Relaxed surfaces of AgK3Al4O8 (P21)

Miller indices refer to the conventional cell with roughly a = 15.1 Å, b = 5.4 Å, c = 5.5 Å, beta = 90.3°. A slab's termination, or an adsorbate's site, needn't be the most stable one. Unless it was free, the lattice is the bulk crystal's, which may come from another functional.

A (201) slab (6 Ag, 24 Al, 18 K and 48 O atoms), relaxed in r2SCAN+rVV10 with the first 40 atoms held:
96
Lattice="5.4168 0 0 0 18.6584 0 0 0 29.3158" pbc="T T F"
K 5.369 2.896 11.971
Ag 5.375 12.185 12.146
O 2.29 4.09 12.162
O 2.237 13.054 12.222
O 4.998 0.175 12.612
O 4.945 9.869 12.552
Ag 2.667 10.739 12.628
K 2.661 1.369 12.803
K 0.009 6.1 13.121
K 0.047 15.376 13.173
Al 2.686 4.476 13.827
Al 2.757 13.667 13.809
O 2.722 15.411 13.823
O 2.67 6.21 13.982
O 1.786 8.924 14.088
O 4.388 13.131 14.103
O 4.251 3.817 14.228
Al 0.095 9.453 14.184
O 1.784 18.011 14.285
Al 0.091 18.494 14.261
O 1.542 3.723 14.913
Al 2.799 7.704 14.879
O 4.493 8.187 14.856
O 1.68 13.067 15.037
Al 2.804 16.745 14.956
O 4.494 17.274 15.053
O 5.378 1.33 15.159
Al 5.394 3.064 15.314
O 0.014 10.788 15.317
Al 0.048 12.532 15.331
K 2.717 1.44 16.019
K 2.756 10.823 15.967
K 5.369 6.171 16.337
O 2.29 7.365 16.529
Ag 5.375 15.46 16.513
O 2.237 16.329 16.589
O 4.945 13.144 16.918
O 4.998 3.45 16.978
Ag 2.667 14.014 16.994
K 2.661 4.644 17.169
Ag 3.616 8.127 7.919
Ag 0.929 8.204 7.889
O 2.275 9.798 7.867
K 0.189 3.982 8.126
K 0.135 11.685 8.131
O 5.014 6.585 8.154
O 2.449 12.209 9.37
O 2.353 3.032 9.454
Al 2.703 10.478 9.457
Al 2.7 1.431 9.81
O 4.379 10.177 9.808
O 1.587 5.685 9.901
Al 5.369 6.274 9.868
O 4.287 0.913 9.991
O 1.71 14.855 10.058
Al 0.085 15.221 10.188
O 4.366 4.92 10.42
Al 2.675 4.498 10.477
Al 2.678 13.451 10.529
O 1.57 0.423 10.566
O 4.351 14.062 10.591
O 5.182 16.834 10.606
O 1.664 9.811 10.696
Al 5.409 9.356 10.932
Al 5.357 18.547 10.907
O 5.227 7.618 10.955
K 2.694 16.801 11.52
K 2.641 7.573 11.579
K 5.393 9.26 17.518
K 0.002 0.075 17.609
Al 2.678 7.637 18.202
Al 2.725 16.846 18.232
O 2.567 18.605 18.303
O 4.292 7.038 18.421
O 1.778 12.179 18.406
O 2.469 9.344 18.469
Al 0.055 12.544 18.531
O 4.41 16.49 18.543
Al 5.373 3.255 18.719
O 1.633 2.637 18.802
Al 2.807 1.46 19.045
O 4.438 11.253 18.972
O 1.615 6.636 19.166
Al 0.154 15.458 19.238
O 4.391 1.908 19.329
Al 2.732 10.87 19.266
O 1.719 16.068 19.412
O 5.135 4.668 19.663
Al 5.348 6.471 19.713
O 5.239 13.88 19.709
K 2.677 4.796 20.664
K 2.63 13.486 20.702
O 2.384 10.851 20.955
O 5.029 7.293 21.194
K 5.209 10.065 21.222
K 2.435 8.168 21.34

A (201) slab (6 Ag, 24 Al, 18 K and 48 O atoms), relaxed in r2SCAN+rVV10 with the first 38 atoms held:
96
Lattice="5.4168 0 0 0 18.6584 0 0 0 28.3297" pbc="T T F"
Ag 5.375 5.635 11.741
O 2.237 6.505 11.817
O 2.29 16.199 11.757
O 4.945 3.32 12.146
Ag 2.667 4.189 12.222
O 4.998 12.284 12.206
K 2.661 13.478 12.398
K 0.009 18.209 12.716
K 0.047 8.826 12.768
Al 2.757 7.117 13.404
O 2.722 8.861 13.418
Al 2.686 16.584 13.421
O 2.67 18.319 13.576
O 1.786 2.374 13.682
O 4.388 6.582 13.698
Al 0.095 2.903 13.779
O 4.251 15.926 13.822
O 1.784 11.462 13.879
Al 0.091 11.944 13.856
Al 2.799 1.155 14.474
O 4.493 1.638 14.45
O 1.542 15.831 14.507
O 1.68 6.518 14.632
Al 2.804 10.196 14.551
O 4.494 10.725 14.647
O 5.378 13.439 14.753
O 0.014 4.238 14.912
Al 0.048 5.982 14.926
Al 5.394 15.173 14.908
K 2.756 4.273 15.562
K 2.717 13.549 15.614
K 5.369 18.279 15.932
O 2.29 0.815 16.123
Ag 5.375 8.91 16.107
O 2.237 9.78 16.183
O 4.945 6.594 16.513
Ag 2.667 7.464 16.589
O 4.998 15.559 16.573
K 2.545 8.797 7.312
O 4.996 18.471 7.671
O 5.119 8.521 7.767
K 5.367 15.832 7.838
Ag 2.918 18.59 7.862
K 5.352 5.964 8.133
O 2.557 5.833 9.007
O 2.399 15.196 9.03
O 4.426 3.672 9.348
Al 0.027 8.748 9.438
Al 2.711 13.579 9.413
Al 5.36 18.399 9.368
Al 2.849 4.239 9.491
O 1.617 17.839 9.497
O 4.315 13.129 9.609
O 1.744 8.429 9.788
O 1.551 12.61 10.148
Al 2.698 16.607 10.097
O 4.376 17.095 10.11
O 1.67 3.243 10.181
Al 2.775 7.123 10.233
O 5.156 10.313 10.213
O 4.482 7.528 10.404
O 5.249 1.09 10.477
Al 5.411 2.81 10.496
Al 5.347 11.991 10.495
K 2.667 1.008 11.193
K 2.678 10.327 11.193
K 5.346 15.07 11.476
K 2.637 16.688 16.854
K 5.386 2.772 17.136
K 5.375 12.092 17.136
Al 2.638 1.109 17.834
Al 2.703 10.29 17.834
O 1.774 5.571 17.925
O 2.541 12.009 17.853
O 2.448 2.787 18.116
Al 0.067 5.976 18.097
O 4.378 9.856 18.149
O 4.26 0.49 18.182
O 1.668 14.662 18.22
Al 5.406 15.15 18.233
O 4.452 4.67 18.542
O 1.607 18.628 18.721
Al 0.14 8.86 18.839
O 4.325 13.918 18.833
Al 2.736 4.351 18.891
Al 0.002 18.179 18.916
O 1.717 9.427 18.982
Al 2.651 13.358 18.962
O 5.265 7.266 19.322
O 5.107 16.562 19.3
K 2.643 7.135 20.197
Ag 0.21 13.167 20.468
K 2.658 15.926 20.492
O 2.41 4.578 20.562
O 2.288 13.287 20.658
K 5.254 4.302 21.017

A (101) slab (4 Ag, 16 Al, 12 K and 32 O atoms), relaxed in r2SCAN+rVV10 with the first 25 atoms held:
64
Lattice="5.4168 0 0 0 15.9913 0 0 0 26.7837" pbc="T T F"
K 2.756 15.378 11.326
O 1.784 6.761 11.67
Al 0.091 7.232 11.78
Al 2.804 5.361 11.97
O 4.494 5.843 12.208
K 0.009 13.57 12.393
Al 2.686 11.815 12.628
O 4.251 11.072 12.834
O 4.945 1.36 12.875
Ag 5.375 3.698 13.117
O 5.378 8.425 13.051
Ag 2.667 2.176 13.185
O 2.67 13.441 13.251
O 2.237 4.514 13.427
O 1.542 10.794 13.468
Al 5.394 10.051 13.674
K 2.717 8.296 13.909
O 1.786 0.031 14.094
Al 0.095 0.514 14.332
Al 2.799 14.633 14.522
O 4.493 15.104 14.632
K 0.047 6.488 14.976
Al 2.757 4.67 15.121
O 4.388 4.075 15.258
O 4.998 9.967 15.38
O 5.026 15.439 7.819
Ag 3.606 0.933 7.969
Ag 0.917 1.071 7.991
O 2.309 2.554 8.377
O 1.686 13.972 9.158
Al 0.045 14.556 9.255
K 2.621 7.487 9.438
K 0.023 4.743 9.644
Al 2.788 12.874 9.736
O 4.451 13.148 9.688
Al 2.765 2.783 10.064
O 5.073 7.82 10.202
O 4.437 2.372 10.357
K 5.289 10.409 10.408
O 2.616 4.461 10.501
O 5.383 15.561 10.731
O 2.258 11.774 10.92
Al 0.071 1.268 11.147
O 1.738 1.805 11.133
K 0.016 12.888 15.252
Al 0.262 3.1 15.705
O 2.718 6.343 15.677
K 2.702 11.176 15.779
O 0.035 1.437 15.861
O 2.373 13.78 16.003
O 1.72 3.778 16.192
K 2.802 1.192 16.475
Al 2.884 7.548 16.835
Al 0.024 9.297 16.944
O 1.699 8.747 16.953
O 4.403 7.967 17.414
Al 2.839 13.895 17.71
O 4.523 13.268 17.822
O 5.305 10.501 18.234
K 0.041 15.798 18.243
Al 0.268 12.162 18.278
O 2.688 15.462 18.342
O 1.908 12.508 18.439
K 2.798 10.109 19.101

A (10-1) slab (4 Ag, 16 Al, 12 K and 32 O atoms), relaxed in r2SCAN+rVV10 with the first 26 atoms held:
64
Lattice="5.4168 0 0 0 15.7995 0 0 0 25.7076" pbc="T T F"
Ag 5.375 15.509 11.058
Al 2.804 1.719 11.254
O 4.494 1.934 11.746
O 4.998 4.83 11.674
K 0.009 9.509 11.714
O 0.014 12.099 11.673
O 2.237 0.132 11.821
O 1.784 2.983 11.928
K 2.756 11.58 12.065
Al 0.091 3.272 12.315
O 2.67 8.857 12.287
K 2.661 5.339 12.771
O 4.388 14.416 12.936
Al 0.048 13.062 13.126
Al 2.757 14.959 13.216
O 1.68 13.605 13.406
K 5.369 6.882 13.571
Al 2.799 8.949 14.028
O 5.378 3.364 14.056
K 0.047 0.642 14.278
O 4.493 9.238 14.415
O 4.945 12.089 14.521
K 2.717 2.712 14.628
O 1.786 10.287 14.596
O 2.722 0.123 14.67
O 2.29 7.392 14.668
O 4.629 0.449 7.83
O 1.894 15.213 7.891
K 0.058 8.128 8.344
Al 0.276 15.036 8.365
Al 3.049 0.522 8.455
O 0.019 5.318 8.811
K 2.737 4.957 9.115
K 0.073 2.796 9.168
Al 2.923 10.673 9.248
O 5.039 13.711 9.218
O 4.602 10.892 9.257
O 2.312 9.11 9.427
O 2.683 1.833 9.466
O 1.895 12.01 9.522
Al 0.175 12.187 9.937
Ag 2.828 14.22 10.258
Al 5.414 5.976 10.412
O 4.291 7.334 10.514
O 1.548 6.699 10.791
Al 2.709 7.968 10.788
Al 0.119 10.494 15.098
O 4.298 5.594 15.495
Al 0.019 4.302 15.571
O 1.638 4.886 15.756
Ag 3.591 13.02 15.817
Al 2.734 6.273 15.929
Al 2.723 15.761 16.442
O 4.354 0.384 16.914
O 5.004 3.238 16.946
O 0.054 10.607 16.857
Ag 0.904 12.552 16.931
O 2.255 14.149 16.941
O 1.702 1.306 16.994
Al 0.048 1.61 17.119
K 0.04 7.58 17.152
K 2.812 9.79 17.183
O 2.729 6.994 17.496
K 2.66 4.041 18.004

A (210) slab (6 Ag, 24 Al, 18 K and 48 O atoms), relaxed in r2SCAN+rVV10 with the first 32 atoms held:
96
Lattice="5.458 0 0 -0.2792 18.4438 0 0 0 27.829" pbc="T T F"
O 1.626 13.468 12.164
Al 0.032 3.69 12.314
Al -0.011 12.789 12.313
Al 2.189 17.261 12.265
O 1.595 4.481 12.4
Al 2.217 8.26 12.431
O 0.574 17.869 12.546
O 3.584 0.137 12.594
O 0.51 8.622 12.593
O 3.274 9.655 12.743
O 0.106 2.15 13.13
O 4.325 4.746 13.062
O 4.39 13.932 13.1
Al 5.147 0.463 13.319
O 0.075 11.341 13.278
Al 4.91 9.724 13.435
Al 2.682 14.198 13.394
O 2.46 15.942 13.4
Al 2.711 5.202 13.553
O 2.612 6.971 13.585
Ag 2.209 11.099 14.322
K 2.464 1.991 14.398
K -0.18 15.903 14.525
K -0.031 6.719 14.599
O 5.073 0.165 15.036
O 2.288 13.5 14.977
O 4.824 9.255 15.111
O 2.44 4.532 15.158
K 5.08 3.474 15.544
K 4.93 12.614 15.532
K 2.435 17.452 15.58
Ag 2.691 8.338 15.665
O 1.679 16.737 7.78
O 1.694 7.677 8.032
O 3.615 3.301 8.215
Al 0.195 6.963 8.234
Al 0.219 16.052 8.224
Al 2.493 2.062 8.263
O 0.88 2.498 8.281
O 0.533 11.712 8.258
O 3.284 12.84 8.394
Al 2.186 11.552 8.503
O 0.113 5.325 8.618
O 4.393 7.889 8.833
O 0.139 14.481 8.836
O 4.41 17.024 8.75
Al 5.184 3.643 8.875
Al 4.935 12.882 8.988
Al 2.726 17.35 9.01
O 2.856 0.659 9.145
Al 2.768 8.379 9.196
O 2.691 10.136 9.305
K 2.572 5.247 9.688
Ag 2.274 14.274 9.977
K 0.073 0.647 10.07
K -0.042 9.897 10.193
O 5.075 3.432 10.626
O 2.284 16.65 10.595
O 4.846 12.481 10.705
O 2.423 7.698 10.782
K 4.918 15.766 11.228
K 2.755 2.267 11.349
K 5.065 6.592 11.28
Ag 2.769 11.555 11.471
O 1.62 10.345 16.471
Al 0.022 0.505 16.714
O 1.592 1.299 16.722
Al 0.001 9.625 16.689
Al 2.195 14.065 16.667
Al 2.22 5.045 16.814
O 0.575 14.68 16.888
O 0.518 5.402 17.015
O 3.307 15.366 17.088
O 3.29 6.441 17.167
O 4.312 1.541 17.511
O 4.391 10.747 17.491
O -0.2 17.398 17.536
O 0.116 8.136 17.572
Al 2.668 10.97 17.796
O 2.456 12.739 17.826
Al 4.909 15.68 17.809
Al 4.964 6.539 17.876
Al 2.654 1.968 17.999
O 2.61 3.77 17.978
Ag 2.418 8.13 18.444
K 2.157 17.323 18.691
K -0.057 12.676 18.836
K 0.034 3.581 19.06
O 2.168 10.134 19.262
O 2.201 1.277 19.52
O 4.977 15.307 19.508
O 4.884 6.204 19.594
Ag 2.813 5.541 19.653
K 5.175 0.36 19.907
K 2.56 14.431 19.854
K 5.11 9.06 19.968
